Relaxed structures from a DFT study of Na in place of Pb at the head-to-tail 90° domain wall on (101) in tetragonal PbTiO3

They can include metastable forms and reference structures, such as a clean host or a free molecule. Learned potentials proposed many of the starting structures, and made any amorphous part.

The defect with the wall at one place (NaO156Pb51Ti52, charge -1), relaxed in r2SCAN+rVV10:
260
Lattice="5.7218 7.7498 0 -5.7218 7.7498 0 2.3966 -0.0001 37.0891" pbc="T T T"
O 1.129 1.938 0.373
O -1.719 5.812 0.429
O 1.129 5.813 0.374
O 4.002 5.812 0.429
O -1.719 9.687 0.429
O 1.129 9.687 0.374
O 4.002 9.688 0.429
O 1.129 13.562 0.373
O -0.27 3.875 1.798
O -0.27 7.75 1.798
O 5.452 7.75 1.798
O -0.27 11.625 1.798
Ti -0.463 1.938 2.06
Ti -0.463 5.813 2.06
Ti -0.464 9.688 2.06
Ti -0.464 13.562 2.06
Pb 2.295 3.875 2.194
Pb -3.427 7.75 2.194
Pb 2.295 7.75 2.194
Pb 2.295 11.625 2.194
O 1.078 1.938 3.234
O -1.784 5.813 3.248
O 1.078 5.813 3.235
O 3.938 5.812 3.248
O -1.784 9.688 3.248
O 1.078 9.687 3.234
O 3.938 9.688 3.248
O 1.078 13.562 3.234
O 2.394 3.875 4.652
O -3.328 7.75 4.652
O 2.394 7.75 4.652
O 2.394 11.625 4.652
Ti -3.573 5.813 4.929
Ti 2.149 5.813 4.929
Ti -3.573 9.687 4.929
Ti 2.149 9.687 4.929
Pb -0.829 3.876 5.049
Pb -0.829 7.75 5.049
Pb 4.893 7.75 5.049
Pb -0.829 11.625 5.049
O 0.836 1.938 6.1
O -2.016 5.813 6.096
O 0.837 5.813 6.101
O 3.706 5.812 6.095
O -2.016 9.687 6.096
O 0.837 9.687 6.101
O 3.706 9.688 6.095
O 0.836 13.562 6.1
O -0.712 3.876 7.519
O -0.712 7.75 7.519
O 5.01 7.75 7.519
O -0.712 11.624 7.519
Ti -0.962 5.813 7.796
Ti 4.761 5.812 7.795
Ti -0.962 9.687 7.796
Ti 4.761 9.688 7.795
Pb 1.783 3.876 7.927
Pb -3.938 7.75 7.928
Pb 1.783 7.75 7.927
Pb 1.783 11.625 7.927
O 0.6 1.938 8.96
O -2.274 5.813 8.966
O 0.6 5.813 8.962
O 3.449 5.813 8.965
O -2.274 9.688 8.966
O 0.6 9.687 8.962
O 3.449 9.688 8.965
O 0.601 13.562 8.96
O 1.899 3.876 10.386
O -3.825 7.75 10.386
O 1.901 7.75 10.386
O 1.899 11.624 10.386
Ti 1.652 1.939 10.667
Ti 1.653 5.814 10.668
Ti 1.652 9.687 10.668
Ti 1.652 13.561 10.667
Pb -1.323 3.878 10.799
Pb -1.325 7.75 10.802
Pb 4.4 7.75 10.795
Pb -1.323 11.623 10.799
O 0.337 1.941 11.832
O -2.51 5.814 11.828
O 0.342 5.817 11.839
O 3.215 5.812 11.824
O -2.51 9.687 11.828
O 0.342 9.684 11.839
O 3.215 9.689 11.823
O 0.337 13.56 11.832
O 4.515 7.751 13.249
O -1.212 3.88 13.253
O -1.221 7.751 13.257
O -1.212 11.622 13.253
Ti -1.462 5.813 13.544
Ti 4.271 5.813 13.533
Ti -1.462 9.688 13.544
Ti 4.271 9.689 13.533
Pb 1.287 3.89 13.684
Pb -4.429 7.751 13.669
Pb 1.286 7.751 13.681
Pb 1.287 11.613 13.684
O 0.104 1.943 14.692
O -2.786 5.805 14.699
O 0.088 5.821 14.717
O 2.952 5.819 14.694
O -2.786 9.697 14.699
O 0.088 9.681 14.717
O 2.952 9.683 14.694
O 0.104 13.559 14.692
O 1.392 3.89 16.136
O -4.321 7.751 16.114
O 1.399 7.751 16.129
O 1.392 11.613 16.136
Ti 1.172 1.94 16.404
Ti 1.145 5.831 16.439
Ti 1.145 9.672 16.439
Ti 1.172 13.562 16.404
Pb 3.893 3.882 16.546
Pb 3.914 7.751 16.525
Pb 3.893 11.621 16.545
Pb -1.81 7.751 16.563
O -0.153 1.931 17.564
O -2.998 5.811 17.552
O -0.151 5.847 17.624
O 2.721 5.825 17.558
O -2.998 9.692 17.552
O -0.151 9.656 17.624
O 2.721 9.678 17.558
O -0.153 13.572 17.564
O 4.014 3.89 18.973
O -1.732 7.752 19.005
O 4.031 7.752 18.973
O 4.013 11.614 18.973
Ti -1.866 5.837 19.286
Ti 3.786 5.826 19.268
Ti -1.866 9.665 19.286
Ti 3.786 9.676 19.267
Pb 0.824 3.876 19.363
Na 0.772 7.75 19.397
Pb 6.564 7.751 19.36
Pb 0.824 11.627 19.363
O 2.481 1.935 20.447
O 2.447 5.844 20.434
O 5.342 5.818 20.413
O 2.446 9.661 20.434
O 5.342 9.687 20.412
O 2.481 13.569 20.447
O -0.4 5.762 20.453
O -0.4 9.742 20.453
O 1.027 3.866 21.81
O 6.727 7.752 21.808
O 1.026 11.638 21.81
O 0.964 7.751 21.852
Ti 0.988 5.848 22.033
Ti 0.988 9.65 22.032
Ti 1.001 1.945 22.066
Ti 1.001 13.556 22.066
Pb 3.823 3.862 22.17
Pb -1.873 7.749 22.167
Pb 3.83 7.749 22.177
Pb 3.821 11.635 22.17
O 2.426 1.934 23.238
O 2.418 5.822 23.218
O 2.418 9.682 23.218
O 2.426 13.57 23.238
O -0.449 5.798 23.261
O 5.28 5.816 23.264
O -0.45 9.706 23.261
O 5.28 9.688 23.264
O 3.882 3.88 24.647
O -1.824 7.751 24.646
O 3.887 7.751 24.641
O 3.881 11.622 24.647
Ti -1.594 5.812 24.891
Ti 4.126 5.812 24.893
Ti -1.594 9.688 24.891
Ti 4.126 9.689 24.893
Pb 1.375 3.886 24.995
Pb 1.376 7.75 24.99
Pb 7.102 7.75 25.002
Pb 1.374 11.613 24.994
O 2.565 1.937 26.076
O -0.294 5.808 26.095
O 2.562 5.817 26.074
O 5.425 5.814 26.095
O -0.294 9.693 26.095
O 2.562 9.685 26.074
O 5.425 9.688 26.095
O 2.565 13.565 26.076
O 1.256 3.876 27.498
O 1.252 7.75 27.502
O 6.976 7.751 27.501
O 1.256 11.625 27.498
Ti 1.52 1.939 27.747
Ti 1.518 5.814 27.748
Ti 1.518 9.686 27.748
Ti 1.52 13.561 27.747
Pb 4.501 3.875 27.863
Pb -1.222 7.75 27.862
Pb 4.502 7.75 27.864
Pb 4.5 11.625 27.862
O 2.821 1.939 28.939
O -0.052 5.812 28.932
O 2.82 5.813 28.938
O 5.671 5.812 28.932
O -0.052 9.689 28.931
O 2.82 9.687 28.938
O 5.671 9.689 28.932
O 2.82 13.562 28.939
O 4.371 3.875 30.359
O -1.35 7.75 30.357
O 4.372 7.75 30.358
O 4.371 11.625 30.359
Ti -1.087 5.812 30.61
Ti 4.636 5.812 30.61
Ti -1.087 9.688 30.61
Ti 4.636 9.688 30.61
Pb 1.896 3.875 30.723
Pb 1.897 7.75 30.723
Pb 7.618 7.75 30.722
Pb 1.896 11.625 30.722
O 3.063 1.937 31.786
O 0.219 5.813 31.795
O 3.063 5.813 31.786
O 5.941 5.813 31.795
O 0.219 9.687 31.795
O 3.063 9.687 31.786
O 5.941 9.688 31.795
O 3.063 13.563 31.786
O 1.767 3.875 33.213
O 7.488 7.75 33.213
O 1.766 7.75 33.213
O 1.767 11.625 33.212
Ti 2.013 1.937 33.47
Ti 2.014 5.813 33.47
Ti 2.014 9.687 33.47
Ti 2.013 13.562 33.47
Pb 5.001 3.875 33.58
Pb -0.721 7.75 33.58
Pb 5.001 7.75 33.58
Pb 5.001 11.625 33.58
O 0.45 5.812 34.639
O 6.172 5.812 34.639
O 0.45 9.688 34.639
O 6.172 9.688 34.639
O 3.33 1.937 34.655
O 3.33 5.813 34.655
O 3.33 9.688 34.655
O 3.329 13.562 34.654
O 4.858 3.875 36.05
O -0.864 7.75 36.05
O 4.858 7.75 36.05
O 4.858 11.625 36.05
Ti -0.688 5.812 36.327
Ti 5.034 5.812 36.327
Ti -0.688 9.687 36.327
Ti 5.034 9.687 36.327
Pb 2.288 3.875 36.414
Pb 2.288 7.75 36.414
Pb 8.01 7.75 36.414
Pb 2.288 11.625 36.414

The defect with the wall at one place (NaO156Pb51Ti52, charge -1), relaxed in r2SCAN+rVV10:
260
Lattice="5.7218 7.7498 0 -5.7218 7.7498 0 2.1353 -0.0001 37.0891" pbc="T T T"
O 1.121 1.938 0.373
O -1.727 5.813 0.429
O 1.121 5.813 0.373
O 3.995 5.813 0.429
O -1.727 9.688 0.429
O 1.121 9.688 0.373
O 3.995 9.688 0.429
O 1.121 13.562 0.373
O -0.276 3.875 1.797
O -0.276 7.75 1.798
O 5.445 7.75 1.797
O -0.276 11.625 1.798
Ti -0.471 1.938 2.057
Ti -0.471 5.813 2.057
Ti -0.471 9.688 2.057
Ti -0.471 13.562 2.057
Pb 2.286 3.875 2.189
Pb -3.436 7.75 2.189
Pb 2.286 7.75 2.189
Pb 2.286 11.625 2.189
O 1.072 1.938 3.233
O -1.79 5.813 3.247
O 1.072 5.813 3.233
O 3.932 5.813 3.247
O -1.79 9.688 3.247
O 1.072 9.688 3.233
O 3.932 9.688 3.247
O 1.072 13.563 3.233
O 2.388 3.875 4.65
O -3.334 7.75 4.65
O 2.389 7.75 4.65
O 2.388 11.625 4.65
Ti -3.58 5.813 4.925
Ti 2.142 5.813 4.925
Ti -3.58 9.688 4.925
Ti 2.142 9.688 4.924
Pb -0.836 3.875 5.043
Pb -0.836 7.75 5.043
Pb 4.886 7.75 5.043
Pb -0.836 11.625 5.043
O 0.831 1.938 6.098
O -2.021 5.813 6.093
O 0.831 5.813 6.098
O 3.701 5.812 6.093
O -2.021 9.688 6.093
O 0.832 9.687 6.098
O 3.701 9.688 6.093
O 0.831 13.562 6.098
O -0.716 3.876 7.516
O -0.716 7.75 7.516
O 5.006 7.75 7.516
O -0.716 11.624 7.516
Ti -0.967 1.938 7.789
Ti -0.967 5.813 7.79
Ti -0.967 9.687 7.79
Ti -0.967 13.562 7.789
Pb 1.778 3.876 7.92
Pb -3.944 7.75 7.921
Pb 1.778 7.75 7.92
Pb 1.778 11.625 7.92
O 0.596 1.938 8.956
O -2.278 5.813 8.962
O 0.595 5.813 8.957
O 3.444 5.813 8.961
O -2.278 9.687 8.962
O 0.595 9.687 8.957
O 3.444 9.688 8.961
O 0.596 13.562 8.956
O 1.895 3.876 10.381
O -3.828 7.75 10.382
O 1.897 7.75 10.381
O 1.895 11.624 10.381
Ti 1.647 1.939 10.66
Ti 1.648 5.814 10.66
Ti 1.648 9.687 10.66
Ti 1.647 13.561 10.66
Pb -1.327 3.878 10.791
Pb -1.33 7.75 10.794
Pb 4.395 7.75 10.787
Pb -1.327 11.623 10.791
O 0.333 1.941 11.828
O -2.514 5.813 11.822
O 0.338 5.816 11.834
O 3.211 5.812 11.818
O -2.514 9.687 11.822
O 0.338 9.684 11.834
O 3.211 9.689 11.818
O 0.333 13.56 11.828
O -1.215 3.879 13.247
O -1.224 7.751 13.25
O 4.512 7.75 13.244
O -1.215 11.622 13.247
Ti -1.467 5.813 13.535
Ti 4.266 5.813 13.524
Ti -1.467 9.688 13.535
Ti 4.266 9.689 13.524
Pb 1.284 3.889 13.675
Pb -4.432 7.751 13.662
Pb 1.283 7.751 13.67
Pb 1.284 11.613 13.675
O 0.1 1.942 14.687
O -2.789 5.804 14.692
O 0.084 5.82 14.709
O 2.948 5.818 14.687
O -2.789 9.697 14.692
O 0.084 9.681 14.709
O 2.949 9.683 14.687
O 0.1 13.56 14.687
O 1.388 3.888 16.128
O -4.323 7.751 16.11
O 1.397 7.751 16.119
O 1.388 11.613 16.128
Ti 1.162 1.94 16.396
Ti 1.136 5.83 16.427
Ti 1.136 9.672 16.427
Ti 1.162 13.562 16.396
Pb -1.835 3.871 16.537
Pb 3.907 7.751 16.516
Pb -1.835 11.631 16.537
Pb -1.813 7.751 16.555
O -3.002 5.808 17.544
O 2.716 5.823 17.548
O -3.002 9.694 17.544
O 2.716 9.68 17.548
O -0.157 1.93 17.56
O -0.155 5.848 17.614
O -0.156 9.655 17.613
O -0.156 13.573 17.56
O -1.721 3.865 18.973
O -1.754 7.751 18.996
O 4.015 7.751 18.973
O -1.722 11.638 18.973
Ti -1.915 5.84 19.273
Ti 3.743 5.825 19.257
Ti -1.915 9.663 19.273
Ti 3.743 9.678 19.257
Pb 0.775 3.884 19.37
Na 0.717 7.75 19.419
Pb 6.514 7.751 19.364
Pb 0.775 11.618 19.37
O 2.453 1.934 20.427
O 2.417 5.845 20.416
O 5.314 5.819 20.425
O 2.417 9.661 20.416
O 5.315 9.684 20.425
O 2.453 13.569 20.426
O -0.426 5.769 20.457
O -0.425 9.734 20.457
O 0.961 3.867 21.823
O 6.67 7.752 21.822
O 0.96 11.636 21.823
O 0.92 7.751 21.873
Ti 0.761 1.944 22.091
Ti 0.747 5.847 22.063
Ti 0.747 9.654 22.063
Ti 0.76 13.558 22.091
Pb 3.486 3.874 22.164
Pb -2.225 7.751 22.165
Pb 3.469 7.75 22.155
Pb 3.486 11.627 22.163
O 2.28 1.932 23.237
O 2.282 5.808 23.222
O 2.281 9.695 23.222
O 2.28 13.571 23.237
O -0.589 5.807 23.302
O 5.135 5.812 23.302
O -0.589 9.695 23.302
O 5.135 9.691 23.302
O 3.668 3.876 24.662
O -2.045 7.751 24.665
O 3.666 7.751 24.656
O 3.668 11.626 24.662
Ti -1.85 5.812 24.896
Ti 3.866 5.814 24.893
Ti -1.85 9.689 24.896
Ti 3.866 9.687 24.893
Pb 1.109 3.884 25.009
Pb 1.107 7.75 25.008
Pb 6.833 7.75 25.019
Pb 1.109 11.616 25.009
O 2.32 1.937 26.084
O -0.541 5.81 26.108
O 2.316 5.814 26.08
O 5.175 5.816 26.105
O -0.541 9.691 26.108
O 2.316 9.688 26.08
O 5.175 9.686 26.104
O 2.32 13.565 26.084
O 1 3.875 27.501
O 0.999 7.751 27.503
O 6.722 7.751 27.503
O 1 11.626 27.501
Ti 1.259 1.94 27.752
Ti 1.256 5.814 27.753
Ti 1.256 9.687 27.753
Ti 1.259 13.561 27.752
Pb 4.24 3.877 27.856
Pb -1.483 7.75 27.857
Pb 4.241 7.75 27.856
Pb 4.24 11.624 27.855
O 2.561 1.939 28.943
O -0.308 5.812 28.937
O 2.56 5.813 28.942
O 5.414 5.813 28.936
O -0.308 9.689 28.937
O 2.56 9.688 28.941
O 5.414 9.688 28.936
O 2.561 13.562 28.943
O 4.107 3.876 30.362
O -1.614 7.75 30.361
O 4.108 7.75 30.362
O 4.107 11.625 30.362
Ti -1.35 5.812 30.61
Ti 4.372 5.813 30.61
Ti -1.35 9.688 30.61
Ti 4.372 9.688 30.61
Pb 1.634 3.876 30.722
Pb 1.635 7.75 30.722
Pb 7.356 7.75 30.722
Pb 1.634 11.625 30.722
O 2.798 1.938 31.788
O -0.047 5.813 31.799
O 2.798 5.813 31.788
O 5.676 5.813 31.798
O -0.047 9.688 31.799
O 2.798 9.687 31.788
O 5.676 9.688 31.798
O 2.798 13.563 31.788
O 1.5 3.875 33.215
O 1.499 7.75 33.215
O 7.221 7.75 33.215
O 1.5 11.625 33.215
Ti 1.747 1.938 33.47
Ti 1.747 5.813 33.47
Ti 1.747 9.688 33.47
Ti 1.747 13.562 33.47
Pb 4.736 3.875 33.577
Pb -0.986 7.75 33.577
Pb 4.735 7.75 33.577
Pb 4.736 11.625 33.577
O 0.183 5.813 34.64
O 5.905 5.813 34.64
O 0.183 9.688 34.64
O 5.905 9.688 34.64
O 3.062 1.938 34.656
O 3.062 5.813 34.656
O 3.062 9.688 34.656
O 3.062 13.562 34.656
O 4.589 3.875 36.051
O -1.133 7.75 36.051
O 4.589 7.75 36.051
O 4.589 11.625 36.051
Ti -0.956 5.813 36.325
Ti 4.766 5.813 36.325
Ti -0.956 9.687 36.325
Ti 4.766 9.687 36.325
Pb 2.021 3.875 36.41
Pb 7.743 7.75 36.41
Pb 2.021 7.75 36.41
Pb 2.021 11.625 36.41

The defect with the wall at one place (NaO156Pb51Ti52, charge -1), relaxed in r2SCAN+rVV10:
260
Lattice="5.7218 7.7498 0 -5.7218 7.7498 0 3.587 -0.0001 37.0891" pbc="T T T"
O -1.312 1.938 0.439
O -4.185 5.813 0.383
O -1.312 5.813 0.439
O 1.537 5.813 0.384
O -4.185 9.688 0.383
O -1.312 9.688 0.439
O 1.537 9.688 0.384
O -1.312 13.563 0.439
O 0.138 3.875 1.807
O 0.138 7.75 1.807
O 5.86 7.75 1.807
O 0.138 11.625 1.807
Ti -0.056 1.938 2.066
Ti -0.056 5.813 2.066
Ti -0.056 9.688 2.066
Ti -0.056 13.563 2.066
Pb 2.702 3.876 2.198
Pb -3.02 7.751 2.198
Pb 2.702 7.75 2.198
Pb 2.702 11.625 2.198
O 1.487 1.938 3.241
O 1.487 5.813 3.241
O 1.486 9.688 3.241
O 1.487 13.563 3.241
O -1.376 5.813 3.256
O 4.347 5.813 3.256
O -1.375 9.688 3.256
O 4.347 9.688 3.256
O 2.802 3.876 4.659
O -2.92 7.75 4.659
O 2.801 7.75 4.659
O 2.802 11.625 4.659
Ti -3.167 5.813 4.933
Ti 2.555 5.813 4.933
Ti -3.167 9.688 4.933
Ti 2.555 9.688 4.933
Pb -0.424 3.875 5.052
Pb -0.424 7.75 5.051
Pb 5.298 7.75 5.052
Pb -0.424 11.626 5.052
O 1.243 1.938 6.106
O -1.609 5.813 6.101
O 1.243 5.813 6.106
O 4.112 5.813 6.103
O -1.609 9.688 6.101
O 1.243 9.688 6.106
O 4.112 9.688 6.103
O 1.243 13.563 6.106
O -0.308 3.875 7.525
O -0.308 7.751 7.525
O 5.415 7.751 7.526
O -0.308 11.626 7.525
Ti -0.559 1.938 7.8
Ti -0.558 5.813 7.799
Ti -0.558 9.688 7.799
Ti -0.559 13.563 7.8
Pb 2.184 3.876 7.927
Pb -3.538 7.751 7.927
Pb 2.183 7.751 7.928
Pb 2.184 11.625 7.927
O 1.005 1.94 8.963
O -1.872 5.813 8.97
O 1.005 5.813 8.963
O 3.851 5.814 8.973
O -1.872 9.688 8.97
O 1.005 9.688 8.963
O 3.851 9.687 8.973
O 1.005 13.562 8.963
O 2.298 3.877 10.39
O -3.426 7.751 10.389
O 2.297 7.751 10.39
O 2.298 11.624 10.39
Ti 2.059 1.939 10.67
Ti 2.06 5.814 10.671
Ti 2.06 9.688 10.671
Ti 2.059 13.562 10.67
Pb -0.923 3.874 10.794
Pb -0.924 7.751 10.789
Pb 4.798 7.751 10.797
Pb -0.923 11.628 10.794
O 0.735 1.94 11.837
O -2.109 5.813 11.825
O 0.733 5.813 11.836
O 3.611 5.817 11.836
O -2.109 9.688 11.825
O 0.733 9.688 11.836
O 3.611 9.685 11.836
O 0.735 13.562 11.837
O -0.8 3.875 13.24
O -0.799 7.751 13.237
O 4.936 7.751 13.248
O -0.8 11.627 13.24
Ti -0.971 5.812 13.534
Ti 4.757 5.813 13.544
Ti -0.971 9.689 13.534
Ti 4.757 9.689 13.544
Pb 1.786 3.888 13.647
Pb -3.939 7.751 13.637
Pb 1.776 7.751 13.64
Pb 1.786 11.615 13.646
O 0.551 1.951 14.655
O -2.334 5.812 14.716
O 0.539 5.817 14.653
O 3.403 5.818 14.738
O -2.334 9.69 14.716
O 0.539 9.685 14.653
O 3.402 9.684 14.737
O 0.551 13.551 14.655
O 1.954 3.888 16.099
O -3.782 7.751 16.082
O 1.949 7.751 16.085
O 1.954 11.614 16.098
Ti 2.117 1.941 16.363
Ti 2.147 5.83 16.392
Ti 2.147 9.672 16.392
Ti 2.117 13.562 16.363
Pb -0.625 3.886 16.517
Pb -0.65 7.751 16.501
Pb 5.065 7.751 16.536
Pb -0.625 11.616 16.517
O 0.589 1.949 17.518
O -2.272 5.826 17.538
O 0.593 5.822 17.524
O -2.272 9.677 17.538
O 0.593 9.68 17.524
O 0.589 13.554 17.518
O 3.45 5.846 17.587
O 3.451 9.657 17.585
O -0.701 3.888 18.943
O -0.715 7.751 18.944
O -0.701 11.615 18.943
O 5.061 7.751 18.959
Ti -0.431 5.825 19.231
Ti 5.231 5.84 19.242
Ti -0.431 9.677 19.231
Ti 5.231 9.662 19.242
Pb 2.526 3.889 19.344
Pb -3.214 7.751 19.337
Pb 2.526 11.612 19.344
Na 2.585 7.748 19.4
O 0.853 1.933 20.393
O -2.001 5.818 20.404
O 0.886 5.843 20.387
O 3.737 5.777 20.429
O -2.002 9.684 20.403
O 0.885 9.659 20.388
O 3.736 9.726 20.428
O 0.854 13.569 20.393
O 2.372 3.869 21.816
O -3.338 7.751 21.818
O 2.373 11.633 21.816
O 2.4 7.751 21.876
Ti 2.661 5.844 22.041
Ti 2.66 9.656 22.04
Ti 2.652 1.944 22.065
Ti 2.652 13.557 22.065
Pb -0.086 3.868 22.177
Pb -0.063 7.75 22.16
Pb 5.63 7.75 22.179
Pb -0.086 11.632 22.177
O 1.07 1.934 23.245
O 1.063 5.802 23.237
O 1.063 9.699 23.237
O 1.07 13.567 23.245
O -1.781 5.808 23.268
O 3.939 5.81 23.266
O -1.782 9.693 23.268
O 3.94 9.691 23.265
O -0.237 3.872 24.673
O -0.233 7.75 24.668
O 5.484 7.75 24.673
O -0.237 11.629 24.674
Ti 0.033 5.813 24.905
Ti 5.752 5.813 24.917
Ti 0.033 9.688 24.905
Ti 5.752 9.687 24.917
Pb 3.013 3.883 25.015
Pb -2.704 7.75 25.022
Pb 3.011 7.75 25.011
Pb 3.013 11.617 25.015
O 1.329 1.937 26.108
O -1.543 5.814 26.096
O 1.331 5.813 26.101
O 4.179 5.814 26.1
O -1.543 9.687 26.096
O 1.331 9.688 26.102
O 4.179 9.687 26.099
O 1.33 13.564 26.109
O 2.871 3.876 27.523
O -2.851 7.75 27.524
O 2.869 7.75 27.526
O 2.871 11.624 27.523
Ti 3.139 1.939 27.764
Ti 3.138 5.814 27.768
Ti 3.138 9.686 27.767
Ti 3.139 13.561 27.763
Pb 0.399 3.876 27.877
Pb 0.398 7.75 27.875
Pb 6.122 7.75 27.88
Pb 0.399 11.624 27.877
O 1.562 1.938 28.947
O 1.56 5.812 28.946
O 1.56 9.688 28.946
O 1.562 13.562 28.947
O -1.285 5.812 28.959
O 4.436 5.813 28.962
O -1.285 9.688 28.959
O 4.436 9.687 28.961
O 0.26 3.875 30.375
O 0.26 7.75 30.373
O 5.983 7.75 30.375
O 0.26 11.625 30.375
Ti 0.523 5.813 30.623
Ti 6.246 5.812 30.623
Ti 0.523 9.687 30.623
Ti 6.246 9.688 30.623
Pb 3.508 3.875 30.734
Pb -2.215 7.75 30.732
Pb 3.508 7.75 30.735
Pb 3.508 11.625 30.733
O 1.829 1.938 31.81
O -1.05 5.813 31.801
O 1.829 5.813 31.809
O 4.672 5.813 31.802
O -1.05 9.687 31.801
O 1.829 9.687 31.809
O 4.672 9.688 31.802
O 1.829 13.562 31.81
O 3.371 3.875 33.227
O -2.351 7.75 33.227
O 3.371 7.75 33.227
O 3.371 11.625 33.227
Ti 3.618 1.937 33.481
Ti 3.618 5.812 33.481
Ti 3.618 9.688 33.481
Ti 3.618 13.563 33.481
Pb 0.885 3.875 33.588
Pb 0.885 7.75 33.588
Pb 6.606 7.75 33.588
Pb 0.885 11.625 33.588
O 2.053 1.938 34.651
O -0.79 5.813 34.668
O 2.053 5.812 34.651
O 4.932 5.812 34.668
O -0.79 9.687 34.668
O 2.053 9.688 34.651
O 4.932 9.688 34.668
O 2.053 13.562 34.651
O 0.735 3.875 36.061
O 0.735 7.75 36.061
O 6.457 7.75 36.061
O 0.735 11.625 36.061
Ti 0.911 5.813 36.335
Ti 6.633 5.813 36.335
Ti 0.911 9.688 36.335
Ti 6.633 9.688 36.335
Pb 3.888 3.875 36.42
Pb -1.834 7.75 36.42
Pb 3.888 7.75 36.42
Pb 3.888 11.625 36.42
